Relaxed structures from a DFT study of the (11-24)[1-100] symmetric tilt grain boundary in hcp Re

They can include metastable forms and reference structures, such as a clean host or a free molecule. Learned potentials proposed many of the starting structures, and made any amorphous part.

One form of the boundary (Re116), relaxed in r2SCAN:
116
Lattice="4.7775 7.0951 0 -4.7775 7.0951 0 0 0 25.6827" pbc="T T T"
Re 0.806 10.13 0.148
Re 0.82 3.007 0.178
Re -0.777 6.567 0.217
Re 3.992 6.573 0.208
Re -1.612 4.075 1.052
Re -3.209 7.635 1.091
Re 1.583 7.608 1.121
Re -1.604 11.165 1.061
Re -0.776 8.784 1.844
Re -0.777 1.662 1.903
Re 0.792 12.246 1.937
Re 0.793 5.098 1.951
Re -1.59 6.244 2.716
Re 3.229 6.254 2.84
Re 1.616 2.643 2.922
Re 1.581 9.769 2.862
Re -0.872 3.79 3.627
Re -0.775 10.892 3.647
Re 0.782 7.278 3.686
Re -4.061 7.338 3.751
Re 1.562 4.937 4.433
Re -1.486 8.162 4.353
Re -3.164 4.972 4.465
Re 3.123 8.321 4.469
Re 0.777 9.664 5.503
Re 0.318 2.676 5.561
Re -0.829 5.551 5.768
Re -1.961 10.065 5.837
Re -0.809 12.765 5.756
Re 1.475 7.157 6.245
Re -3.113 7.297 6.208
Re 3.763 8.213 7.011
Re 1.647 11.629 6.993
Re 1.374 4.665 7.1
Re -0.742 8.082 7.117
Re -0.914 3.61 7.865
Re -0.725 10.844 7.902
Re -4.349 6.517 8.274
Re 1.56 9.099 8.343
Re -3.198 9.217 8.354
Re 2.707 6.223 8.55
Re -1.612 6.116 8.607
Re 0.734 4.774 9.641
Re -0.776 8.519 9.645
Re -0.826 1.389 9.677
Re 0.903 11.709 9.757
Re -1.606 3.73 10.424
Re -1.672 10.886 10.359
Re -3.164 7.345 10.463
Re 1.516 7.338 10.483
Re -0.808 6.221 11.249
Re 4.005 6.191 11.188
Re 0.84 2.706 11.27
Re 0.798 9.792 11.394
Re 1.612 5.209 12.208
Re 3.182 8.645 12.159
Re -1.597 8.698 12.174
Re -3.165 5.236 12.266
Re -0.806 4.061 12.989
Re -3.992 7.617 13.05
Re -0.82 11.183 13.019
Re 0.777 7.623 13.059
Re 1.604 3.026 13.902
Re 3.209 6.555 13.933
Re 1.612 10.115 13.893
Re -1.583 6.582 13.963
Re 0.776 5.407 14.685
Re 0.777 12.529 14.744
Re -0.792 1.945 14.778
Re -0.793 9.093 14.793
Re 1.59 7.946 15.558
Re -1.581 4.421 15.703
Re -3.229 7.937 15.682
Re -1.616 11.547 15.764
Re 0.775 3.298 16.488
Re -0.782 6.912 16.527
Re 0.872 10.4 16.469
Re 4.061 6.852 16.593
Re 1.486 6.029 17.194
Re -3.123 5.869 17.31
Re 3.164 9.219 17.306
Re -1.562 9.253 17.274
Re -0.777 4.526 18.345
Re -0.318 11.514 18.402
Re 0.809 1.426 18.598
Re 0.829 8.639 18.609
Re 1.961 4.126 18.678
Re 3.113 6.894 19.05
Re -1.475 7.033 19.086
Re -1.647 2.561 19.835
Re -3.763 5.978 19.852
Re -1.374 9.525 19.941
Re 0.742 6.108 19.958
Re 0.725 3.346 20.743
Re 0.914 10.581 20.707
Re 4.349 7.673 21.115
Re 3.198 4.973 21.195
Re -1.56 5.091 21.184
Re -2.707 7.967 21.391
Re 1.612 8.074 21.448
Re 0.776 5.671 22.487
Re -0.734 9.417 22.483
Re 0.826 12.801 22.519
Re -0.903 2.481 22.599
Re 1.672 3.305 23.2
Re 3.164 6.846 23.305
Re -1.516 6.853 23.324
Re 1.606 10.46 23.266
Re -4.005 8 24.029
Re 0.808 7.969 24.09
Re -0.84 11.484 24.111
Re -0.798 4.398 24.235
Re -3.182 5.545 25
Re 1.597 5.492 25.015
Re -1.612 8.981 25.049
Re 3.165 8.954 25.108

One form of the boundary (Re108), relaxed in r2SCAN:
108
Lattice="9.5549 0 0 0 7.0951 0 0 0 23.9281" pbc="T T T"
Re 2.761 0.002 0.468
Re 7.547 7.02 0.484
Re 4.319 3.493 0.603
Re 9.103 3.555 0.559
Re 5.112 1.029 1.342
Re 6.732 4.639 1.304
Re 0.364 1.067 1.377
Re 1.955 4.664 1.354
Re 7.515 2.032 2.262
Re 4.362 5.627 2.35
Re 2.692 2.135 2.371
Re 9.109 5.661 2.412
Re 2.03 6.784 3.035
Re 6.715 6.753 3.079
Re 5.149 3.123 3.153
Re 0.45 3.298 3.186
Re 7.414 4.007 3.817
Re 4.331 0.772 3.939
Re 9.173 0.915 3.917
Re 2.833 4.207 3.952
Re 5.217 5.451 4.995
Re 0.913 5.796 5.045
Re 1.989 1.538 5.226
Re 7.974 5.911 5.235
Re 6.839 1.471 5.261
Re 4.527 2.959 5.74
Re 9.143 3.236 5.674
Re 4.366 0.344 6.481
Re 2.302 4.26 6.461
Re 9.234 0.587 6.568
Re 6.74 3.922 6.586
Re 6.714 6.623 7.347
Re 2.08 6.766 7.332
Re 0.918 2.568 7.773
Re 4.458 5.034 7.832
Re 9.201 5.102 7.781
Re 3.407 2.244 7.954
Re 7.635 1.946 8.062
Re 5.222 0.737 9.08
Re 6.82 4.415 9.109
Re 0.364 0.576 9.173
Re 2.084 4.499 9.156
Re 7.638 6.764 9.879
Re 2.888 6.88 9.869
Re 9.176 3.249 9.959
Re 4.496 3.308 10
Re 2.024 2.179 10.623
Re 6.818 2.124 10.677
Re 0.4 5.664 10.734
Re 5.166 5.766 10.692
Re 9.195 1.144 11.737
Re 4.422 1.177 11.701
Re 7.574 4.647 11.696
Re 2.833 4.665 11.666
Re 2.008 0.076 12.448
Re 6.793 7.093 12.432
Re 0.451 3.54 12.523
Re 5.236 3.602 12.567
Re 7.6 2.432 13.318
Re 2.823 2.457 13.268
Re 9.191 6.028 13.341
Re 4.443 6.066 13.306
Re 2.04 5.063 14.226
Re 5.193 1.468 14.314
Re 6.863 4.96 14.335
Re 0.446 1.435 14.376
Re 2.84 0.342 15.044
Re 7.525 0.311 14.999
Re 4.406 3.972 15.117
Re 9.105 3.797 15.15
Re 2.141 3.088 15.781
Re 6.721 2.888 15.916
Re 0.382 6.18 15.881
Re 5.224 6.323 15.903
Re 8.641 1.299 17.009
Re 4.338 1.644 16.959
Re 1.581 1.185 17.199
Re 2.716 5.624 17.225
Re 7.566 5.557 17.19
Re 0.411 3.859 17.638
Re 5.028 4.136 17.704
Re 7.253 2.835 18.425
Re 5.189 6.751 18.445
Re 2.815 3.173 18.55
Re 0.321 6.508 18.532
Re 7.474 0.329 19.296
Re 2.841 0.472 19.311
Re 0.354 1.993 19.745
Re 8.637 4.527 19.737
Re 5.097 2.061 19.796
Re 6.148 4.851 19.918
Re 1.92 5.149 20.026
Re 4.333 6.358 21.044
Re 7.471 2.596 21.12
Re 2.735 2.68 21.073
Re 9.191 6.519 21.137
Re 6.667 0.215 21.833
Re 1.916 0.331 21.843
Re 0.378 3.846 21.923
Re 5.059 3.787 21.964
Re 7.531 4.917 22.587
Re 2.737 4.971 22.641
Re 4.389 1.329 22.656
Re 9.155 1.431 22.698
Re 6.722 2.43 23.63
Re 1.981 2.448 23.66
Re 5.133 5.918 23.665
Re 0.36 5.952 23.701

One form of the boundary (Re110), relaxed in r2SCAN:
110
Lattice="9.5549 0 0 0 7.0951 0 0 0 24.2683" pbc="T T T"
Re 4.368 3.382 0.521
Re 9.116 3.407 0.51
Re 2.816 6.962 0.477
Re 7.569 6.899 0.564
Re 0.383 0.901 1.312
Re 1.989 4.519 1.33
Re 5.142 0.91 1.384
Re 6.81 4.531 1.375
Re 7.521 1.915 2.294
Re 4.404 5.439 2.33
Re 2.817 2.04 2.367
Re 9.188 5.487 2.527
Re 0.499 3.043 2.924
Re 2.007 6.773 2.987
Re 5.24 3.029 3.091
Re 6.706 6.597 3.164
Re 4.325 0.353 4.022
Re 9.143 0.871 3.961
Re 7.515 3.904 3.961
Re 2.736 4.301 3.954
Re 6.719 1.412 5.302
Re 1.862 1.723 5.302
Re 4.233 2.683 5.302
Re 0.244 3.861 5.302
Re 5.313 5.113 5.302
Re 1.246 6.124 5.302
Re 8.084 6.054 5.302
Re 4.325 0.353 6.582
Re 9.143 0.871 6.642
Re 7.515 3.904 6.643
Re 2.736 4.301 6.649
Re 6.706 6.597 7.439
Re 5.24 3.029 7.513
Re 2.007 6.773 7.616
Re 0.499 3.043 7.68
Re 9.188 5.487 8.076
Re 2.817 2.04 8.237
Re 7.521 1.915 8.31
Re 4.404 5.439 8.273
Re 5.142 0.91 9.219
Re 6.81 4.531 9.229
Re 0.383 0.901 9.291
Re 1.989 4.519 9.273
Re 7.569 6.899 10.039
Re 4.368 3.382 10.083
Re 9.116 3.407 10.093
Re 2.816 6.962 10.126
Re 0.378 5.835 10.843
Re 1.994 2.287 10.866
Re 6.77 2.284 10.886
Re 5.166 5.821 10.897
Re 4.389 1.274 11.84
Re 9.177 1.26 11.894
Re 2.785 4.811 11.852
Re 7.561 4.808 11.871
Re 6.739 0.133 12.611
Re 0.439 3.688 12.644
Re 1.985 0.196 12.698
Re 5.187 3.714 12.655
Re 9.172 6.194 13.446
Re 2.745 2.565 13.509
Re 7.566 2.576 13.465
Re 4.413 6.185 13.518
Re 2.034 5.18 14.428
Re 5.151 1.656 14.464
Re 6.738 5.055 14.501
Re 0.367 1.608 14.661
Re 7.548 0.322 15.122
Re 9.056 4.052 15.058
Re 4.315 4.066 15.225
Re 2.849 0.498 15.299
Re 6.819 2.794 16.088
Re 2.04 3.192 16.095
Re 0.411 6.224 16.095
Re 5.23 6.742 16.156
Re 1.471 1.041 17.436
Re 8.308 0.971 17.436
Re 4.242 1.982 17.436
Re 9.311 3.234 17.436
Re 5.322 4.413 17.436
Re 7.693 5.372 17.436
Re 2.836 5.683 17.436
Re 5.23 6.742 18.716
Re 6.819 2.794 18.784
Re 2.04 3.192 18.777
Re 0.411 6.224 18.776
Re 2.849 0.498 19.573
Re 4.315 4.066 19.647
Re 7.548 0.322 19.75
Re 9.056 4.052 19.814
Re 0.367 1.608 20.21
Re 5.151 1.656 20.408
Re 6.738 5.055 20.371
Re 2.034 5.18 20.444
Re 2.745 2.565 21.363
Re 7.566 2.576 21.407
Re 4.413 6.185 21.353
Re 9.172 6.194 21.426
Re 1.985 0.196 22.173
Re 0.439 3.688 22.228
Re 5.187 3.714 22.217
Re 6.739 0.133 22.26
Re 4.389 1.274 23.031
Re 9.177 1.26 22.977
Re 2.785 4.811 23.02
Re 7.561 4.808 23
Re 1.994 2.287 24.005
Re 6.77 2.284 23.986
Re 0.378 5.835 24.028
Re 5.166 5.821 23.975

One form of the boundary (Re56), relaxed in r2SCAN:
{"group": "Pnma", "cell": {"a": 7.095, "b": 24.497, "c": 4.777}, "sites": [["Re", "4c", 0.1219, 0.75, 0.8976], ["Re", "4c", 0.2199, 0.25, 0.9213], ["Re", "8d", 0.0241, 0.5528, 0.9127], ["Re", "8d", 0.0631, 0.6575, 0.0978], ["Re", "8d", 0.0768, 0.1918, 0.4332], ["Re", "8d", 0.1349, 0.085, 0.5801], ["Re", "8d", 0.1779, 0.5204, 0.4193], ["Re", "8d", 0.2305, 0.6279, 0.5863]]}

One form of the boundary (Re54), relaxed in r2SCAN:
{"group": "P2_1/m", "cell": {"a": 4.777, "b": 23.907, "c": 7.095, "beta": 90.0}, "sites": [["Re", "2e", 0.1023, 0.75, 0.3256], ["Re", "2e", 0.3556, 0.25, 0.8782], ["Re", "2e", 0.41, 0.75, 0.7683], ["Re", "4f", 0.052, 0.1946, 0.1052], ["Re", "4f", 0.0803, 0.5859, 0.8658], ["Re", "4f", 0.0836, 0.0548, 0.4792], ["Re", "4f", 0.0848, 0.1321, 0.7815], ["Re", "4f", 0.0852, 0.521, 0.1778], ["Re", "4f", 0.09, 0.6622, 0.5585], ["Re", "4f", 0.4019, 0.6597, 0.0694], ["Re", "4f", 0.4022, 0.1966, 0.5572], ["Re", "4f", 0.4104, 0.0544, 0.9755], ["Re", "4f", 0.4184, 0.1289, 0.2698], ["Re", "4f", 0.4186, 0.5898, 0.3726], ["Re", "4f", 0.4196, 0.5192, 0.6764]]}

One form of the boundary (Re54), relaxed in r2SCAN:
{"group": "P2_1", "cell": {"a": 4.777, "b": 23.932, "c": 7.095, "beta": 90.0}, "sites": [["Re", "2a", 0.0621, 0.2987, 0.4106], ["Re", "2a", 0.0691, 0.6924, 0.6291], ["Re", "2a", 0.0733, 0.629, 0.3282], ["Re", "2a", 0.076, 0.4116, 0.389], ["Re", "2a", 0.0807, 0.1629, 0.0281], ["Re", "2a", 0.0815, 0.0184, 0.6335], ["Re", "2a", 0.0829, 0.5526, 0.0202], ["Re", "2a", 0.0838, 0.0839, 0.3213], ["Re", "2a", 0.0851, 0.2508, 0.7888], ["Re", "2a", 0.0859, 0.4782, 0.7184], ["Re", "2a", 0.087, 0.3322, 0.0721], ["Re", "2a", 0.0947, 0.9443, 0.9406], ["Re", "2a", 0.1049, 0.8714, 0.2481], ["Re", "2a", 0.3734, 0.3505, 0.6344], ["Re", "2a", 0.3926, 0.7622, 0.4414], ["Re", "2a", 0.4038, 0.7995, 0.058], ["Re", "2a", 0.4057, 0.6937, 0.1308], ["Re", "2a", 0.408, 0.857, 0.7179], ["Re", "2a", 0.4083, 0.1621, 0.5298], ["Re", "2a", 0.4105, 0.4097, 0.9368], ["Re", "2a", 0.4109, 0.9474, 0.4382], ["Re", "2a", 0.4121, 0.556, 0.5144], ["Re", "2a", 0.4122, 0.237, 0.2139], ["Re", "2a", 0.416, 0.089, 0.8336], ["Re", "2a", 0.4169, 0.628, 0.8167], ["Re", "2a", 0.4222, 0.0179, 0.138], ["Re", "2a", 0.4232, 0.4788, 0.2211]]}

The cleaved cell (Re56), relaxed in r2SCAN:
56
Lattice="4.7775 0 0 0 7.0951 0 0 0 37.4973" pbc="T T F"
Re 2.098 0.642 7.289
Re 0.293 4.19 7.289
Re 2.758 3.114 7.893
Re 4.41 6.661 7.893
Re 0.37 1.949 8.611
Re 2.02 5.497 8.611
Re 2.771 0.908 9.657
Re 4.397 4.456 9.657
Re 2.007 3.374 10.432
Re 0.383 6.921 10.432
Re 4.411 2.3 11.27
Re 2.757 5.847 11.27
Re 1.994 1.272 12.254
Re 0.396 4.819 12.254
Re 4.361 0.154 13.051
Re 2.807 3.702 13.051
Re 0.383 2.578 13.836
Re 2.008 6.125 13.836
Re 2.803 1.623 14.886
Re 4.365 5.171 14.886
Re 0.47 0.437 15.611
Re 1.921 3.984 15.611
Re 4.46 2.988 16.457
Re 2.708 6.536 16.457
Re 4.279 0.853 17.876
Re 2.009 1.982 17.869
Re 2.889 4.4 17.876
Re 0.382 5.53 17.869
Re 4.461 2.985 19.311
Re 2.707 6.533 19.311
Re 0.47 0.438 20.133
Re 1.921 3.985 20.133
Re 2.802 1.615 20.871
Re 4.366 5.163 20.871
Re 0.399 2.565 21.94
Re 1.992 6.112 21.94
Re 4.356 0.174 22.68
Re 2.812 3.722 22.68
Re 2.009 1.239 23.532
Re 0.381 4.787 23.532
Re 4.376 2.263 24.498
Re 2.792 5.811 24.498
Re 1.98 3.405 25.25
Re 0.411 6.952 25.25
Re 2.754 0.896 26.202
Re 4.414 4.443 26.202
Re 0.383 1.939 27.1
Re 2.008 5.486 27.1
Re 2.782 3.057 27.829
Re 4.386 6.605 27.829
Re 2.02 0.537 28.877
Re 0.371 4.085 28.877
Re 4.41 1.696 29.624
Re 2.758 5.244 29.624
Re 2.096 2.772 30.208
Re 0.295 6.319 30.208

The cleaved cell (Re56), relaxed in r2SCAN:
56
Lattice="4.7775 0 0 0 7.0951 0 0 0 37.4973" pbc="T T F"
Re 0.303 4.173 6.85
Re 2.696 3.158 7.537
Re 4.366 6.685 7.633
Re 2.032 5.502 8.237
Re 0.401 2.002 8.262
Re 2.714 0.938 9.076
Re 4.402 4.432 9.205
Re 1.993 3.417 10.047
Re 0.372 6.921 10.029
Re 4.36 2.258 10.798
Re 2.744 5.874 10.858
Re 1.986 1.258 11.765
Re 0.373 4.814 11.819
Re 4.347 0.183 12.642
Re 2.798 3.727 12.635
Re 0.373 2.578 13.399
Re 1.983 6.12 13.386
Re 2.775 1.622 14.443
Re 4.345 5.184 14.458
Re 0.447 0.445 15.196
Re 1.895 3.995 15.177
Re 4.437 2.983 16.007
Re 2.687 6.547 16.023
Re 1.991 1.99 17.447
Re 2.871 4.405 17.434
Re 4.265 0.861 17.455
Re 0.362 5.531 17.462
Re 4.443 2.997 18.876
Re 2.693 6.539 18.874
Re 0.461 0.451 19.71
Re 1.912 3.989 19.702
Re 2.791 1.615 20.445
Re 4.355 5.182 20.435
Re 0.384 2.591 21.487
Re 1.984 6.11 21.512
Re 4.349 0.171 22.265
Re 2.8 3.719 22.254
Re 1.996 1.261 23.088
Re 0.373 4.786 23.114
Re 2.787 5.838 24.043
Re 4.385 2.258 24.072
Re 1.991 3.397 24.836
Re 0.414 6.93 24.848
Re 2.779 0.915 25.703
Re 4.391 4.442 25.775
Re 0.381 1.991 26.616
Re 1.992 5.468 26.687
Re 2.776 3.025 27.469
Re 4.398 6.618 27.454
Re 2.024 0.538 28.307
Re 0.354 4.138 28.432
Re 4.432 1.614 29.237
Re 2.82 5.207 29.225
Re 1.996 2.802 29.871
Re 0.322 6.369 29.967
Re 2.724 0.278 30.647
